Relaxed structures from a DFT study of interstitial H near the interface of Si3N4 on the polar faces of GaN

They can include metastable forms and reference structures, such as a clean host or a free molecule. Learned potentials proposed many of the starting structures, and made any amorphous part.

A periodic cell (Ga75H22N146Si50, charge -1), relaxed in r2SCAN:
293
Lattice="11.4786 0 0 -0.4415 11.4701 0 -0.2932 -0.2245 23.9293" pbc="T T T"
H 7.29 10.415 0.065
N 0.021 6.634 0.547
N 10.039 1.299 0.701
N 9.172 4.404 0.707
N 3.812 2.724 0.834
N 0.766 3.563 0.843
N 6.114 4.989 0.768
N 10.498 9.667 0.842
N 4.279 11.104 0.793
N 1.649 0.466 0.926
N 6.947 1.992 0.856
N 3.041 5.79 0.886
N 8.286 7.37 0.935
N 5.243 8.094 0.904
N 2.138 8.878 0.852
N 7.397 10.429 1.066
Ga 8.691 2.51 1.333
Ga 0.334 1.696 1.422
Ga 5.651 3.191 1.429
Ga 10.943 4.866 1.418
Ga 4.741 6.274 1.414
Ga 1.764 7.043 1.372
Ga 10.117 7.855 1.351
Ga 0.807 10.206 1.414
Ga 9.202 11.019 1.423
Ga 6.501 0.295 1.477
Ga 3.349 0.92 1.474
Ga 2.56 4.092 1.466
Ga 7.838 5.571 1.453
Ga 3.894 9.354 1.503
Ga 6.982 8.634 1.56
N 10.952 4.841 3.349
N 10.092 7.857 3.324
N 6.511 0.21 3.437
N 3.461 0.964 3.43
N 0.335 1.761 3.402
N 8.753 2.531 3.355
N 5.624 3.282 3.395
N 2.553 4.016 3.419
N 7.859 5.566 3.385
N 4.801 6.332 3.392
N 1.677 7.102 3.364
N 3.892 9.378 3.426
N 0.796 10.134 3.395
N 9.198 10.943 3.389
N 6.984 8.627 3.473
Ga 1.664 0.466 4.003
Ga 10.064 1.26 4.031
Ga 6.979 2.015 3.991
Ga 3.878 2.751 4.047
Ga 0.788 3.528 4.02
Ga 9.192 4.29 4.005
Ga 6.089 5.047 4.028
Ga 3.011 5.819 3.983
Ga -0.068 6.61 4.02
Ga 8.335 7.35 4.019
Ga 2.105 8.873 4.034
Ga 10.516 9.652 4.007
Ga 7.431 10.437 4.039
Ga 5.215 8.097 4.062
Ga 4.324 11.171 4.074
N 1.677 0.468 5.984
N 10.08 1.238 5.997
N 6.987 1.999 5.965
N 3.887 2.756 6
N 0.8 3.527 5.979
N 9.205 4.295 5.96
N 6.105 5.047 5.974
N 3.013 5.817 5.955
N -0.076 6.594 5.973
N 8.333 7.358 5.967
N 5.216 8.107 6.001
N 2.121 8.885 5.986
N 10.521 9.655 5.967
N 7.437 10.424 5.991
N 4.328 11.17 6.02
Ga 6.544 0.22 6.618
Ga 3.434 0.977 6.637
Ga 0.371 1.745 6.638
Ga 8.748 2.509 6.601
Ga 5.658 3.259 6.607
Ga 2.566 4.039 6.613
Ga 10.971 4.803 6.606
Ga 7.873 5.57 6.575
Ga 4.774 6.312 6.605
Ga 1.703 7.095 6.599
Ga 10.094 7.886 6.613
Ga 6.993 8.633 6.589
Ga 3.885 9.381 6.622
Ga 0.801 10.162 6.636
Ga 9.205 10.921 6.626
N 7.875 5.578 8.512
N 1.714 7.097 8.542
N 6.994 8.635 8.533
N 6.541 0.203 8.579
N 3.442 0.977 8.593
N 0.387 1.739 8.614
N 8.753 2.51 8.555
N 5.661 3.25 8.558
N 2.574 4.03 8.572
N 10.99 4.801 8.559
N 4.785 6.3 8.555
N 10.106 7.912 8.564
N 3.89 9.366 8.562
N 0.815 10.158 8.608
N 9.211 10.917 8.587
Ga 9.201 4.314 9.135
Ga -0.055 6.611 9.148
Ga 8.333 7.364 9.132
Ga 5.233 8.093 9.148
Ga 10.083 1.238 9.202
Ga 6.987 1.99 9.195
Ga 3.893 2.761 9.228
Ga 6.126 5.029 9.166
Ga 3.012 5.811 9.206
Ga 2.133 8.866 9.229
Ga 7.44 10.406 9.197
Ga 4.313 11.15 9.189
Ga 1.704 0.452 9.297
Ga 0.831 3.525 9.253
Ga 10.544 9.688 9.295
N 8.351 7.384 11.046
N 10.066 1.251 11.141
N 9.202 4.354 11.057
N 6.147 4.993 11.115
N 3.012 5.811 11.149
N -0.053 6.643 11.066
N 5.254 8.057 11.082
N 4.279 11.1 11.124
N 6.994 1.967 11.16
N 3.899 2.764 11.18
N 2.154 8.836 11.182
N 7.434 10.401 11.162
N 1.72 0.436 11.278
N 0.833 3.536 11.25
N 10.56 9.75 11.326
Ga 6.481 0.162 11.72
Ga 8.775 2.575 11.691
Ga 10.965 4.876 11.659
Ga 7.875 5.632 11.727
Ga 4.804 6.263 11.707
Ga 10.099 7.905 11.74
Ga 7.007 8.596 11.71
Ga 5.672 3.224 11.779
Ga 1.683 7.057 11.821
Ga 3.938 9.289 11.76
Ga 3.493 0.971 11.877
Ga 0.352 1.72 11.86
Ga 2.612 4.062 11.93
Ga 9.131 11.008 11.876
Ga 0.94 10.106 12.013
H 0.199 1.533 13.394
H 3.77 1.125 13.451
N 8.941 2.961 13.538
N 6.12 -0.005 13.551
N 10.805 5.201 13.589
N 8.095 5.782 13.642
N 5.037 6.111 13.597
N 10.015 7.82 13.635
N 7.005 8.291 13.597
N 1.42 7.118 13.743
N 4.083 8.678 13.745
N 2.979 4.287 13.796
N 9.041 -0.012 13.919
N 5.605 3.137 13.86
N 1.613 9.801 13.936
H 0 4.537 14.005
H 6.58 3.383 14.071
Si 9.161 4.574 14.086
H 4.278 9.615 14.131
Si 8.419 7.425 14.159
Si 5.52 7.615 14.199
Si 4.587 4.656 14.348
Si -0.201 6.836 14.27
H 0.489 2.673 14.437
Si 2.41 8.322 14.482
H 9.35 10.966 14.464
Si 5.626 1.329 14.581
Si 6.98 11.167 14.619
Si 8.856 1.714 14.688
N 0.59 3.406 15.144
Si 0.939 10.587 15.223
N 7.285 1.371 15.273
Si 2.211 3.914 15.268
N 1.566 0.797 15.455
N 10.71 10.627 15.606
N 10.14 1.835 15.843
N 3.41 2.745 15.834
N 9.223 4.315 15.75
N 4.684 0.46 15.899
N 5.715 7.653 15.907
N 8.487 7.857 15.863
N 6.614 10.174 15.932
N -0.362 6.787 16.015
N 4.751 4.843 16.071
Si -0.069 0.792 16.209
Si 10.647 3.454 16.162
N 2.827 8.029 16.169
Si 3.049 1.181 16.256
H 9.074 5.106 16.363
N 1.991 5.256 16.403
Si 7.059 8.588 16.455
Si 9.829 7.58 16.902
Si 4.398 7.931 16.907
N 1.307 10.018 16.867
Si 5.294 10.867 16.929
Si 4.594 3.348 16.96
H 6.479 2.056 17.072
Si 3.493 5.398 17.197
Si 0.532 5.751 17.155
Si -0.354 10.195 17.249
N 4.258 9.581 17.52
N -0.373 4.22 17.592
Si 2.523 9.167 17.599
N 5.745 2.371 17.709
H 6.836 6.039 17.828
N -0.126 0.32 17.904
N 2.607 1.364 17.893
N 10.327 8.916 17.921
N 9.419 6.43 18.09
N 4.102 6.698 18.104
N 6.846 0.118 18.182
N 3.568 4.008 18.183
N 7.089 8.768 18.162
H 2.058 0.631 18.317
H 8.723 2.186 18.415
N 0.627 6.744 18.592
Si 7.944 5.99 18.795
N 9.606 2.221 18.916
Si 2.757 2.731 18.91
Si 7.384 10.369 18.895
Si 10.066 3.886 19.013
Si 5.894 1.285 19.168
Si 10.37 0.74 19.294
N 8.378 4.436 19.346
N 2.124 8.851 19.332
Si 10.589 6.502 19.382
N 9.001 10.694 19.433
Si 10.123 9.315 19.631
Si 6.529 8.124 19.732
Si 4.306 6.271 19.833
N 1.438 3.075 19.949
Si 1.625 7.272 19.944
N 5.014 -0.113 19.975
N 3.954 2.232 20.025
N 10.959 4.949 20.059
N 5.456 4.887 20.177
N 7.516 6.85 20.245
N 2.596 5.875 20.277
N 9.913 7.777 20.315
N 4.92 7.915 20.283
N 6.683 9.741 20.345
N 6.459 2.457 20.388
N 2.187 0.325 20.467
Si 7.154 4.025 20.452
Si 1.169 4.656 20.613
N -0.024 9.921 20.582
Si 1.722 10.074 20.576
Si 3.81 0.706 20.793
N 11.028 1.058 20.848
Si 4.942 3.344 20.76
Si 4.799 9.716 20.825
Si 1.14 1.616 20.955
H -0.367 10.815 20.978
Si 8.716 7.333 21.478
H 0.163 8.215 21.529
N 0.71 7.354 21.56
N 3.137 9.867 21.686
Si 7.282 10.041 21.965
N 8.437 0.176 22.227
N 7.379 4.278 22.193
H 7.652 0.827 22.316
N 0.787 4.801 22.323
N 9.568 5.966 22.349
N 4.509 3.618 22.402
N 8.197 8.67 22.36
N 5.532 10.112 22.43
N 4.09 0.932 22.471
N 1.672 2.265 22.5
Si 9.96 1.035 22.616
N 10.161 2.925 22.583
H 5.504 6.102 22.558
Si -0.155 6.207 22.649
H 11.008 0.044 22.943
Si 8.997 4.312 22.855
Si 5.791 4.705 22.944
Si 3.407 2.387 23.039
Si 0.38 3.305 23.037
Si 4.053 10.816 22.969
H 4.992 7.934 23.814
H 1.899 8.66 23.759
H 10.134 9.475 23.75
H 7.945 7.322 23.852

A periodic cell (Ga75H22N146Si50, charge -1), relaxed in r2SCAN:
293
Lattice="11.4786 0 0 -0.4415 11.4701 0 -0.2932 -0.2245 23.9293" pbc="T T T"
H 7.214 10.353 0.026
N 10.177 1.254 0.453
N 0.039 6.646 0.537
N 9.193 4.423 0.687
N 7.011 1.984 0.815
N 3.855 2.735 0.848
N 0.772 3.589 0.845
N 6.141 4.998 0.759
N 2.184 8.878 0.829
N 10.555 9.656 0.781
N 4.344 11.109 0.799
N 1.705 0.461 0.88
N 3.067 5.793 0.87
N 8.316 7.374 0.919
N 5.278 8.095 0.889
N 7.436 10.425 1.012
Ga 8.759 2.515 1.246
Ga 1.792 7.051 1.349
Ga 10.146 7.86 1.335
Ga 9.248 10.993 1.306
Ga 3.403 0.917 1.45
Ga 0.415 1.703 1.363
Ga 5.705 3.191 1.405
Ga 10.959 4.896 1.414
Ga 7.854 5.579 1.45
Ga 4.764 6.279 1.405
Ga 0.858 10.203 1.372
Ga 6.552 0.292 1.464
Ga 2.594 4.1 1.462
Ga 7.013 8.637 1.546
Ga 3.932 9.359 1.484
N 0.362 1.759 3.345
N 8.807 2.52 3.273
N 10.974 4.849 3.339
N 1.699 7.105 3.344
N 10.113 7.862 3.304
N 9.23 10.952 3.295
N 6.546 0.212 3.416
N 3.489 0.962 3.409
N 5.663 3.276 3.37
N 2.578 4.017 3.409
N 7.882 5.565 3.375
N 4.823 6.332 3.38
N 3.918 9.377 3.409
N 0.823 10.136 3.358
N 7.011 8.627 3.456
Ga 1.692 0.464 3.974
Ga 10.099 1.25 3.99
Ga 7.023 2.013 3.958
Ga 3.909 2.748 4.025
Ga 0.809 3.526 3.995
Ga 9.218 4.282 3.977
Ga 6.109 5.045 4.014
Ga 3.03 5.822 3.973
Ga -0.045 6.619 4.008
Ga 8.359 7.35 4.007
Ga 5.237 8.098 4.049
Ga 2.129 8.876 4.013
Ga 10.54 9.661 3.967
Ga 7.468 10.44 4.003
Ga 4.353 11.169 4.054
N 7.01 1.997 5.932
N 9.217 4.284 5.931
N 3.024 5.815 5.942
N 10.532 9.656 5.932
N 1.691 0.466 5.955
N 10.096 1.231 5.956
N 3.904 2.753 5.977
N 0.812 3.521 5.953
N 6.117 5.043 5.958
N -0.063 6.593 5.958
N 8.346 7.354 5.952
N 5.23 8.105 5.986
N 2.133 8.884 5.965
N 7.459 10.422 5.957
N 4.346 11.167 6
Ga 6.563 0.216 6.595
Ga 3.447 0.974 6.617
Ga 0.383 1.739 6.619
Ga 8.766 2.501 6.582
Ga 5.675 3.253 6.588
Ga 2.579 4.034 6.595
Ga 10.982 4.798 6.585
Ga 7.886 5.562 6.557
Ga 4.785 6.309 6.593
Ga 1.715 7.095 6.589
Ga 10.106 7.887 6.596
Ga 7.006 8.633 6.572
Ga 3.896 9.379 6.608
Ga 0.812 10.16 6.614
Ga 9.22 10.918 6.607
N 8.757 2.499 8.534
N 5.664 3.241 8.539
N 10.991 4.795 8.537
N 7.877 5.569 8.494
N 4.785 6.292 8.541
N 1.715 7.093 8.532
N 10.107 7.909 8.547
N 6.992 8.631 8.516
N 3.888 9.36 8.547
N 6.545 0.197 8.557
N 3.443 0.97 8.574
N 0.387 1.731 8.593
N 2.576 4.023 8.555
N 0.814 10.152 8.588
N 9.213 10.911 8.568
Ga 9.203 4.304 9.119
Ga -0.056 6.605 9.135
Ga 8.331 7.358 9.115
Ga 5.229 8.086 9.138
Ga 10.084 1.229 9.193
Ga 6.989 1.982 9.184
Ga 3.894 2.754 9.215
Ga 0.832 3.517 9.238
Ga 6.124 5.02 9.152
Ga 3.01 5.804 9.198
Ga 2.13 8.864 9.224
Ga 7.441 10.4 9.187
Ga 4.315 11.144 9.175
Ga 1.704 0.444 9.283
Ga 10.544 9.683 9.286
N 9.192 4.337 11.039
N 8.335 7.375 11.028
N 10.056 1.238 11.131
N 6.984 1.958 11.149
N 6.133 4.982 11.101
N 2.997 5.8 11.142
N -0.066 6.633 11.053
N 5.233 8.045 11.071
N 4.269 11.091 11.109
N 3.889 2.755 11.168
N 0.823 3.524 11.233
N 2.137 8.833 11.179
N 7.422 10.391 11.153
N 1.709 0.423 11.263
N 10.548 9.741 11.318
Ga 10.954 4.864 11.646
Ga 6.468 0.153 11.715
Ga 8.766 2.561 11.686
Ga 7.864 5.617 11.704
Ga 4.79 6.248 11.705
Ga 10.082 7.894 11.729
Ga 6.986 8.583 11.699
Ga 5.66 3.215 11.778
Ga 1.668 7.05 11.819
Ga 3.922 9.28 11.759
Ga 3.481 0.961 11.864
Ga 0.344 1.708 11.85
Ga 2.597 4.05 11.927
Ga 9.118 10.996 11.875
Ga 0.923 10.1 12.028
H 3.733 1.109 13.439
H 0.202 1.514 13.386
N 6.093 -0.012 13.544
N 8.928 2.939 13.534
N 10.78 5.185 13.572
N 8.065 5.755 13.615
N 5 6.09 13.598
N 9.975 7.801 13.621
N 6.961 8.263 13.58
N 1.387 7.116 13.735
N 4.041 8.668 13.743
N 2.943 4.261 13.799
N 9.018 -0.027 13.925
N 5.57 3.124 13.864
H -0.028 4.522 13.998
N 1.561 9.799 13.969
H 6.542 3.373 14.087
Si 9.137 4.558 14.071
Si 8.375 7.397 14.135
H 4.244 9.601 14.134
Si 5.473 7.599 14.197
Si -0.233 6.821 14.254
H 0.443 2.653 14.445
Si 4.545 4.639 14.361
Si 2.366 8.319 14.503
H 9.321 10.953 14.479
Si 5.594 1.316 14.583
Si 6.95 11.156 14.618
Si 8.827 1.701 14.696
N 0.543 3.394 15.142
N 7.253 1.359 15.27
Si 2.168 3.892 15.272
Si 0.901 10.577 15.276
N 1.526 0.788 15.501
N 9.192 4.312 15.737
N 10.678 10.631 15.664
N 8.425 7.811 15.835
N 4.646 0.447 15.898
N 10.094 1.827 15.871
N 3.354 2.724 15.855
N 5.656 7.641 15.905
N 6.568 10.152 15.918
N -0.405 6.759 15.992
N 4.697 4.82 16.088
Si 10.604 3.446 16.166
N 2.775 8.029 16.184
Si -0.111 0.792 16.259
Si 3.011 1.161 16.291
H 9.027 5.096 16.354
N 1.949 5.239 16.396
Si 7.011 8.563 16.438
Si 9.776 7.554 16.859
Si 4.335 7.926 16.906
N 1.281 10.009 16.933
Si 5.249 10.851 16.921
Si 4.528 3.33 16.984
H 6.431 2.066 17.068
Si 0.494 5.741 17.144
Si 3.438 5.38 17.215
Si -0.374 10.198 17.311
N 4.226 9.569 17.546
N 11.07 4.192 17.604
N 5.698 2.367 17.715
Si 2.485 9.167 17.715
H 6.811 6.023 17.84
N 10.226 8.902 17.845
N 2.605 1.322 17.943
N -0.164 0.337 17.957
N 6.823 0.117 18.145
N 9.396 6.409 18.067
N 4.055 6.686 18.107
N 7.065 8.752 18.145
N 3.489 3.98 18.205
H 2.124 0.557 18.396
N 0.607 6.75 18.563
H 8.717 2.124 18.775
Si 7.933 5.971 18.791
Si 7.335 10.362 18.855
Si 2.686 2.698 18.962
N 9.665 2.189 19.135
Si 10.072 3.865 19.053
Si 5.898 1.278 19.152
N 8.363 4.41 19.34
Si 10.387 0.65 19.409
Si 10.574 6.503 19.351
N 2.124 8.832 19.442
N 8.926 10.684 19.435
Si 10.028 9.279 19.527
Si 6.504 8.106 19.719
Si 4.277 6.277 19.836
Si 1.605 7.266 19.939
N 5.023 -0.055 19.956
N 1.315 3.011 19.986
N 3.834 2.25 20.132
N 10.942 4.969 20.062
N 5.426 4.887 20.171
N 7.506 6.842 20.243
N -0.107 9.994 20.22
N 2.558 5.847 20.274
N 9.889 7.768 20.275
N 4.913 7.905 20.288
N 6.662 9.736 20.318
N 6.416 2.471 20.368
Si 7.115 4.037 20.437
N 2.148 0.293 20.578
Si 1.138 4.645 20.61
Si 3.785 0.663 20.836
Si 4.9 3.343 20.758
Si 4.847 9.768 20.825
Si 1.603 10.026 20.869
H -0.511 10.626 20.918
Si 1.149 1.573 21.085
N 10.997 0.941 21.152
Si 8.713 7.368 21.449
N 0.664 7.352 21.525
H 0.099 8.196 21.462
N 3.304 9.949 21.677
Si 7.325 10.097 21.91
N 8.412 0.29 22.14
N 7.371 4.303 22.177
H 1.029 9.804 22.246
N 0.784 4.838 22.323
N 8.257 8.742 22.314
N 4.523 3.648 22.416
N 9.554 6.027 22.356
N 5.644 10.184 22.443
H 7.598 0.812 22.481
N 4.127 0.957 22.505
Si 9.836 1.27 22.486
N 10.136 3.048 22.532
N 1.69 2.309 22.562
H 5.509 6.134 22.561
Si -0.162 6.239 22.635
Si 8.979 4.401 22.833
Si 5.794 4.733 22.932
Si 0.397 3.364 23.048
Si 4.146 10.848 22.969
Si 3.446 2.41 23.051
H 1.923 8.689 23.734
H 10.206 9.418 23.688
H 7.973 7.308 23.836
H 5.021 7.928 23.798

A periodic cell (Ga75H22N146Si50, charge -1), relaxed in r2SCAN:
293
Lattice="11.4786 0 0 -0.4415 11.4701 0 -0.2932 -0.2245 23.9293" pbc="T T T"
H 7.33 10.356 0.043
N 0.058 6.638 0.548
N 10.153 1.279 0.62
N 9.189 4.463 0.712
N 7.03 2.005 0.842
N 0.744 3.577 0.822
N 6.177 5.045 0.789
N 10.572 9.68 0.815
N 4.351 11.108 0.814
N 3.958 2.75 0.926
N 3.086 5.794 0.86
N 8.337 7.407 0.939
N 5.29 8.106 0.92
N 2.198 8.875 0.851
N 1.761 0.46 0.958
N 7.457 10.436 1.041
Ga 8.797 2.506 1.27
Ga 10.17 7.879 1.347
Ga 0.414 1.682 1.36
Ga 2.582 4.09 1.41
Ga 10.967 4.895 1.437
Ga 4.774 6.288 1.43
Ga 1.808 7.043 1.362
Ga 0.879 10.209 1.415
Ga 9.267 11.037 1.371
Ga 6.575 0.307 1.472
Ga 3.446 0.935 1.497
Ga 5.782 3.234 1.481
Ga 7.884 5.618 1.495
Ga 3.944 9.363 1.517
Ga 7.026 8.655 1.573
N 8.813 2.534 3.323
N 10.134 7.867 3.32
N 6.564 0.218 3.43
N 3.52 0.971 3.45
N 0.389 1.758 3.377
N 5.697 3.296 3.426
N 2.588 4.018 3.385
N 10.988 4.85 3.36
N 7.901 5.584 3.413
N 4.834 6.336 3.401
N 1.716 7.104 3.355
N 3.933 9.384 3.436
N 0.841 10.133 3.393
N 9.243 10.946 3.357
N 7.024 8.634 3.482
Ga 1.712 0.471 3.986
Ga 10.12 1.261 4.004
Ga 7.047 2.017 3.992
Ga 3.925 2.766 4.032
Ga 0.829 3.521 4
Ga 9.232 4.287 4.003
Ga 6.131 5.065 4.048
Ga 3.041 5.812 3.975
Ga -0.029 6.618 4.02
Ga 8.381 7.366 4.03
Ga 2.145 8.873 4.034
Ga 10.557 9.663 3.997
Ga 7.483 10.446 4.031
Ga 5.252 8.101 4.068
Ga 4.378 11.176 4.079
N 3.039 5.813 5.949
N 1.711 0.465 5.975
N 10.113 1.235 5.981
N 7.024 1.996 5.964
N 3.92 2.76 5.99
N 0.831 3.524 5.966
N 9.233 4.291 5.959
N 6.135 5.051 5.987
N -0.047 6.594 5.972
N 8.365 7.361 5.974
N 5.246 8.105 6.005
N 2.151 8.882 5.985
N 10.551 9.655 5.96
N 7.471 10.424 5.985
N 4.365 11.168 6.023
Ga 6.578 0.217 6.616
Ga 3.465 0.979 6.624
Ga 0.402 1.741 6.624
Ga 8.783 2.503 6.597
Ga 5.69 3.256 6.6
Ga 2.594 4.034 6.606
Ga 11.001 4.799 6.595
Ga 7.905 5.569 6.575
Ga 4.797 6.311 6.606
Ga 1.731 7.091 6.595
Ga 10.125 7.888 6.612
Ga 7.022 8.635 6.588
Ga 3.914 9.379 6.62
Ga 0.831 10.162 6.626
Ga 9.236 10.922 6.618
N 7.892 5.571 8.512
N 1.73 7.087 8.539
N 7.008 8.627 8.531
N 6.559 0.194 8.576
N 3.46 0.971 8.585
N 0.404 1.73 8.605
N 8.77 2.499 8.552
N 5.678 3.241 8.553
N 2.591 4.021 8.567
N 11.007 4.793 8.55
N 4.798 6.29 8.554
N 10.123 7.906 8.563
N 3.906 9.357 8.559
N 0.832 10.151 8.602
N 9.227 10.909 8.582
Ga 9.218 4.305 9.125
Ga -0.041 6.601 9.141
Ga 8.347 7.357 9.128
Ga 5.246 8.082 9.145
Ga 10.1 1.228 9.194
Ga 7.001 1.98 9.191
Ga 3.91 2.753 9.222
Ga 0.847 3.515 9.243
Ga 6.14 5.019 9.159
Ga 3.025 5.8 9.203
Ga 2.148 8.857 9.219
Ga 7.455 10.397 9.192
Ga 4.328 11.142 9.18
Ga 1.722 0.446 9.286
Ga 10.56 9.681 9.288
N 9.204 4.337 11.046
N 8.351 7.372 11.041
N 10.068 1.235 11.134
N 6.15 4.977 11.109
N 3.012 5.793 11.148
N -0.054 6.627 11.06
N 5.252 8.037 11.08
N 4.279 11.084 11.116
N 6.992 1.949 11.157
N 3.904 2.752 11.178
N 0.836 3.52 11.242
N 2.155 8.819 11.171
N 7.432 10.385 11.157
N 1.728 0.424 11.273
N 10.563 9.737 11.322
Ga 10.965 4.858 11.648
Ga 6.479 0.144 11.718
Ga 8.773 2.559 11.674
Ga 7.878 5.616 11.713
Ga 4.804 6.239 11.706
Ga 10.098 7.892 11.733
Ga 7.002 8.579 11.705
Ga 0.355 1.704 11.848
Ga 5.676 3.212 11.782
Ga 1.681 7.041 11.81
Ga 3.937 9.271 11.752
Ga 3.5 0.959 11.866
Ga 2.611 4.045 11.927
Ga 9.128 10.991 11.865
Ga 0.943 10.092 11.998
H 0.196 1.512 13.383
N 6.085 -0.043 13.546
H 3.799 1.125 13.451
N 8.903 2.941 13.521
N 10.785 5.174 13.576
N 8.077 5.76 13.631
N 5.02 6.072 13.599
N 9.995 7.797 13.627
N 6.98 8.263 13.591
N 1.4 7.097 13.73
N 4.068 8.642 13.735
N 2.96 4.254 13.799
N 8.999 -0.037 13.904
N 5.579 3.115 13.869
N 1.627 9.783 13.915
H -0.02 4.513 13.996
H 6.552 3.353 14.095
Si 9.138 4.549 14.072
Si 8.396 7.4 14.145
H 4.265 9.579 14.12
Si 5.495 7.581 14.19
Si -0.22 6.808 14.253
H 0.465 2.655 14.409
Si 4.562 4.625 14.363
H 9.315 10.943 14.439
Si 2.397 8.294 14.471
Si 5.572 1.296 14.565
Si 6.943 11.139 14.617
Si 8.809 1.688 14.662
N 0.563 3.377 15.128
Si 0.946 10.563 15.196
N 7.243 1.343 15.264
Si 2.181 3.885 15.264
N 1.551 0.773 15.445
N 10.707 10.584 15.532
N 9.197 4.282 15.737
N 10.115 1.802 15.787
N 4.636 0.432 15.9
N 3.362 2.715 15.852
N 5.671 7.615 15.898
N 8.45 7.826 15.85
N 6.574 10.143 15.931
N -0.391 6.746 15.993
Si -0.099 0.754 16.129
Si 10.618 3.415 16.141
N 4.703 4.809 16.097
N 2.792 8.004 16.162
Si 3.009 1.156 16.285
H 9.05 5.074 16.351
N 1.959 5.233 16.386
Si 7.012 8.547 16.44
Si 9.801 7.54 16.868
Si 4.359 7.899 16.905
N 1.288 10.004 16.854
Si 5.238 10.84 16.919
Si 4.525 3.319 16.99
H 6.396 2.023 17.077
Si 0.504 5.718 17.137
Si 3.439 5.366 17.217
Si -0.384 10.157 17.181
N 4.216 9.551 17.523
N 11.086 4.18 17.574
Si 2.486 9.137 17.601
N 5.677 2.343 17.73
N -0.192 0.283 17.818
H 6.806 6.032 17.822
N 2.561 1.331 17.937
N 10.317 8.876 17.862
N 9.397 6.397 18.063
N 4.044 6.678 18.112
N 7.001 8.711 18.146
N 6.773 0.092 18.171
N 3.473 3.969 18.206
H 2.011 0.586 18.337
H 8.575 2.248 18.303
N 0.606 6.707 18.575
N 9.487 2.206 18.744
Si 7.917 5.996 18.783
Si 7.291 10.311 18.838
Si 2.698 2.687 18.986
Si 10.009 3.856 18.965
Si 10.178 0.673 19.081
Si 5.86 1.273 19.187
N 8.349 4.441 19.332
N 2.089 8.823 19.345
N 8.912 10.609 19.294
Si 10.567 6.456 19.356
Si 10.09 9.273 19.558
Si 6.475 8.101 19.742
Si 4.264 6.255 19.842
Si 1.596 7.228 19.94
N 4.947 -0.081 19.999
N 10.923 4.898 20.032
N 3.901 2.257 20.111
N 1.383 2.97 20.096
N 5.423 4.899 20.146
N 7.505 6.859 20.238
N 2.552 5.822 20.29
N 9.908 7.747 20.266
N 4.873 7.904 20.301
N 6.633 9.737 20.323
N 6.451 2.48 20.373
Si 7.131 4.057 20.444
N -0.067 9.886 20.533
N 2.103 0.316 20.557
N 10.779 0.944 20.638
Si 1.105 4.592 20.644
Si 1.691 10.052 20.595
Si 4.953 3.36 20.766
Si 4.785 9.74 20.834
Si 3.739 0.725 20.863
H -0.461 10.742 20.937
Si 0.881 1.482 20.957
Si 8.721 7.366 21.455
H 0.113 8.142 21.515
N 0.696 7.305 21.554
N 3.136 9.894 21.705
Si 7.317 10.103 21.913
N 8.544 0.223 22.181
N 7.346 4.432 22.158
Si 10.049 1.301 22.281
N 0.722 4.696 22.337
N 8.229 8.729 22.302
N 4.719 3.653 22.438
N 9.566 6.042 22.363
N 5.564 10.156 22.421
N 4.102 0.947 22.525
N 9.879 3.085 22.476
N 0.431 1.657 22.59
H 2.39 2.838 22.637
H 5.453 6.204 22.602
H 7.831 0.778 22.668
Si -0.151 6.173 22.665
Si 8.903 4.446 22.853
Si 0.094 3.246 23.041
Si 5.844 4.825 22.965
Si 4.091 10.833 22.995
Si 3.708 2.482 23.142
H 10.206 9.463 23.723
H 5.034 7.94 23.83
H 1.965 8.666 23.759
H 7.987 7.335 23.856
